Relaxed structures: P6/mmm TaB2(10-11) on P-62m TaN(11-20)

6 cells of TaB2(10-11) on 3 of TaN(11-20), with [10-1-2] along [0001]; the film is strained by +2.5% and −2.7% in the plane and +0.5% along its normal. The learned potential PET-MAD placed the film on the substrate, for up to three pairs of terminations. DFT then relaxed up to 6 Å on each side of the interface, with the rest of the substrate held and the rest of the film rigid, and the same atoms of each slab alone.

The interface (72 B, 45 N and 81 Ta atoms), relaxed in r2SCAN+rVV10:
198
Lattice="8.7149 0 0 0 8.9941 0 0 0 38.4" pbc="T T F"
Ta 0.001 0.013 7.153
Ta 2.905 0.013 7.153
Ta 5.811 0.013 7.153
N 0.002 4.512 7.408
N 2.907 4.512 7.408
N 5.812 4.512 7.408
Ta 1.455 2.999 7.507
Ta 4.36 2.999 7.507
Ta 7.265 2.999 7.507
Ta 1.452 6.022 7.499
Ta 4.357 6.022 7.499
Ta 7.262 6.022 7.499
N 0.003 1.608 8.348
N 2.908 1.608 8.348
N 5.813 1.608 8.348
N 0 7.407 8.343
N 2.905 7.407 8.343
N 5.81 7.407 8.343
Ta 0 4.498 9.784
Ta 2.905 4.498 9.784
Ta 5.81 4.498 9.784
Ta 1.455 1.494 9.947
Ta 4.36 1.494 9.947
Ta 7.265 1.494 9.947
Ta 1.454 7.506 9.946
Ta 4.359 7.506 9.946
Ta 7.264 7.506 9.946
N 0.001 0.003 10.509
N 2.906 0.003 10.509
N 5.811 0.003 10.509
N 0.001 2.785 10.893
N 2.905 2.785 10.893
N 5.811 2.785 10.893
N 0.002 6.211 10.89
N 2.906 6.211 10.89
N 5.811 6.211 10.89
Ta 0 0 12.507
Ta 2.905 0 12.507
Ta 5.81 0 12.507
Ta 1.452 2.998 12.507
Ta 4.357 2.998 12.507
Ta 7.262 2.998 12.507
Ta 1.452 5.996 12.507
Ta 4.357 5.996 12.507
Ta 7.262 5.996 12.507
N 0 4.497 13.064
N 2.905 4.497 13.064
N 5.81 4.497 13.064
N 0 1.766 13.527
N 2.905 1.766 13.527
N 5.81 1.766 13.527
N 0 7.228 13.527
N 2.905 7.228 13.527
N 5.81 7.228 13.527
Ta 1.455 1.516 15.124
Ta 4.351 1.504 15.091
Ta 7.271 1.507 15.101
Ta 0.014 4.497 15.118
Ta 2.897 4.497 15.11
Ta 5.807 4.497 15.087
Ta 1.455 7.477 15.124
Ta 4.351 7.489 15.091
Ta 7.271 7.487 15.102
N 5.816 0 15.624
N 0.011 0 15.671
N 2.898 0 15.653
N 0.038 2.735 16.141
N 2.887 2.744 16.129
N 5.795 2.733 16.087
N 2.887 6.249 16.129
N 0.038 6.258 16.141
N 5.795 6.26 16.088
Ta 5.855 8.992 17.622
Ta 4.362 2.991 17.665
Ta 7.266 2.989 17.651
Ta 4.361 6 17.665
Ta 7.265 6.003 17.651
Ta 0.006 8.993 17.743
Ta 2.893 8.992 17.699
Ta 1.435 2.968 17.862
Ta 1.435 6.024 17.862
N 5.82 4.495 18.34
N 3.008 4.495 18.37
N 8.619 4.497 18.419
N 3.033 1.771 18.567
N 5.827 1.753 18.556
N 3.033 7.219 18.567
N 5.827 7.238 18.556
N 8.538 1.782 18.699
N 8.537 7.21 18.701
B 5.929 4.494 19.899
B 5.899 1.536 20.045
B 5.898 7.453 20.045
B 1.586 8.991 20.22
B 1.643 3.01 20.381
B 1.643 5.978 20.381
Ta 8.015 2.994 20.525
Ta 8.016 5.993 20.523
Ta 3.471 1.509 20.579
Ta 3.496 4.494 20.588
Ta 3.471 7.48 20.579
Ta 7.936 8.99 20.593
B 5.447 3.032 20.824
B 5.447 5.956 20.825
B 5.426 8.991 20.754
B 1.146 1.482 20.965
B 1.121 4.494 20.993
B 1.146 7.506 20.965
B 4.307 8.991 22.247
B 8.654 1.494 22.281
B 4.311 3.004 22.252
B 8.66 4.494 22.328
B 4.311 5.983 22.252
B 8.654 7.494 22.281
Ta 6.208 1.501 22.619
Ta 6.208 7.486 22.618
Ta 1.866 2.995 22.7
Ta 6.213 4.494 22.651
Ta 1.866 5.992 22.701
Ta 1.86 8.991 22.688
B 3.766 1.496 22.994
B 8.096 2.992 22.976
B 3.752 4.494 23.005
B 8.095 5.996 22.976
B 3.766 7.492 22.994
B 8.09 8.991 22.977
B 2.602 1.494 24.386
B 6.945 2.991 24.368
B 2.594 4.494 24.39
B 6.945 5.996 24.368
B 2.602 7.493 24.386
B 6.937 8.991 24.354
Ta 0.109 1.495 24.73
Ta 4.478 2.995 24.726
Ta 0.114 4.494 24.747
Ta 4.478 5.993 24.726
Ta 0.109 7.493 24.73
Ta 4.499 8.991 24.737
B 6.378 1.496 25.073
B 2.021 2.995 25.073
B 6.378 4.494 25.073
B 2.021 5.993 25.073
B 6.378 7.492 25.073
B 2.021 8.991 25.073
B 5.236 1.496 26.465
B 0.878 2.995 26.465
B 5.236 4.494 26.465
B 0.878 5.993 26.465
B 5.236 7.492 26.465
B 0.878 8.991 26.465
Ta 2.784 1.496 26.811
Ta 7.142 2.995 26.811
Ta 2.784 4.494 26.811
Ta 7.142 5.993 26.811
Ta 2.784 7.492 26.811
Ta 7.142 8.991 26.811
B 0.32 1.496 27.158
B 4.678 2.995 27.158
B 0.32 4.494 27.158
B 4.678 5.993 27.158
B 0.32 7.492 27.158
B 4.678 8.991 27.158
B 7.879 1.496 28.544
B 3.522 2.995 28.544
B 7.879 4.494 28.544
B 3.522 5.993 28.544
B 7.879 7.492 28.544
B 3.522 8.991 28.544
Ta 5.427 1.496 28.882
Ta 1.07 2.995 28.882
Ta 5.427 4.494 28.882
Ta 1.07 5.993 28.882
Ta 5.427 7.492 28.882
Ta 1.07 8.991 28.882
B 2.928 1.496 29.231
B 7.285 2.995 29.231
B 2.928 4.494 29.231
B 7.285 5.994 29.231
B 2.928 7.492 29.231
B 7.285 8.992 29.231
B 6.169 -0.001 30.89
B 1.811 1.498 30.89
Ta 8.065 1.498 30.871
Ta 3.707 2.996 30.871
B 6.169 2.997 30.89
B 1.811 4.496 30.89
Ta 8.065 4.496 30.871
Ta 3.707 5.995 30.871
B 6.169 5.995 30.89
B 1.811 7.494 30.89
Ta 8.065 7.494 30.871
Ta 3.707 8.993 30.871
B 5.51 1.496 31.28
B 1.152 2.996 31.28
B 5.51 4.495 31.28
B 1.152 5.994 31.28
B 5.51 7.493 31.28
B 1.152 8.992 31.28

The strained slab of P6/mmm TaB2(10-11) alone (72 B and 36 Ta atoms), relaxed in r2SCAN+rVV10:
108
Lattice="8.7149 0 0 0 8.9941 0 0 0 25.6" pbc="T T F"
B 6.172 1.492 7.274
B 1.814 2.991 7.274
B 6.172 4.49 7.274
B 1.814 5.989 7.274
B 6.171 7.488 7.274
B 1.814 8.988 7.274
B 1.159 1.492 7.612
B 5.517 2.991 7.607
B 1.159 4.49 7.608
B 5.516 5.989 7.608
B 1.159 7.488 7.606
B 5.517 8.987 7.611
Ta 3.635 1.492 7.7
Ta 7.992 2.991 7.7
Ta 3.635 4.49 7.699
Ta 7.992 5.989 7.699
Ta 3.634 7.488 7.699
Ta 7.992 8.987 7.7
B 0.042 1.492 9.337
B 4.4 2.991 9.337
B 0.042 4.49 9.337
B 4.4 5.989 9.337
B 0.042 7.488 9.337
B 4.4 8.987 9.337
Ta 6.256 1.492 9.687
Ta 1.899 2.991 9.687
Ta 6.256 4.49 9.687
Ta 1.899 5.989 9.688
Ta 6.256 7.488 9.687
Ta 1.899 8.987 9.687
B 3.799 1.492 10.017
B 8.156 2.991 10.016
B 3.799 4.49 10.017
B 8.156 5.989 10.017
B 3.799 7.488 10.016
B 8.156 8.987 10.017
B 2.625 1.492 11.4
B 6.983 2.991 11.4
B 2.625 4.49 11.4
B 6.983 5.989 11.4
B 2.626 7.488 11.4
B 6.983 8.987 11.4
Ta 0.154 1.492 11.764
Ta 4.512 2.991 11.764
Ta 0.154 4.49 11.764
Ta 4.512 5.989 11.764
Ta 0.154 7.488 11.764
Ta 4.512 8.987 11.764
B 6.422 1.492 12.104
B 2.065 2.991 12.104
B 6.422 4.49 12.104
B 2.065 5.989 12.104
B 6.422 7.488 12.104
B 2.065 8.987 12.104
B 5.28 1.492 13.497
B 0.922 2.991 13.497
B 5.28 4.49 13.497
B 0.922 5.989 13.497
B 5.28 7.488 13.497
B 0.922 8.987 13.497
Ta 2.828 1.492 13.843
Ta 7.186 2.991 13.843
Ta 2.828 4.49 13.843
Ta 7.186 5.989 13.843
Ta 2.828 7.488 13.843
Ta 7.186 8.987 13.843
B 0.364 1.492 14.19
B 4.722 2.991 14.19
B 0.364 4.49 14.19
B 4.722 5.989 14.19
B 0.364 7.488 14.19
B 4.722 8.987 14.19
B 7.923 1.492 15.575
B 3.566 2.991 15.575
B 7.923 4.49 15.575
B 3.566 5.989 15.575
B 7.923 7.488 15.575
B 3.566 8.987 15.575
Ta 5.471 1.493 15.914
Ta 1.114 2.992 15.914
Ta 5.471 4.491 15.914
Ta 1.114 5.99 15.914
Ta 5.471 7.489 15.914
Ta 1.114 8.988 15.914
B 2.972 1.493 16.263
B 7.329 2.992 16.263
B 2.972 4.491 16.263
B 7.329 5.99 16.263
B 2.972 7.489 16.263
B 7.329 8.988 16.263
B 1.855 1.495 17.922
Ta 8.109 1.494 17.903
Ta 3.751 2.993 17.903
B 6.213 2.994 17.922
B 1.855 4.493 17.922
Ta 8.109 4.492 17.903
Ta 3.751 5.991 17.903
B 6.213 5.992 17.922
B 1.855 7.491 17.922
Ta 8.109 7.49 17.903
Ta 3.751 8.989 17.903
B 6.213 8.99 17.922
B 5.554 1.493 18.311
B 1.196 2.992 18.311
B 5.554 4.491 18.311
B 1.196 5.99 18.311
B 5.554 7.489 18.311
B 1.196 8.988 18.311
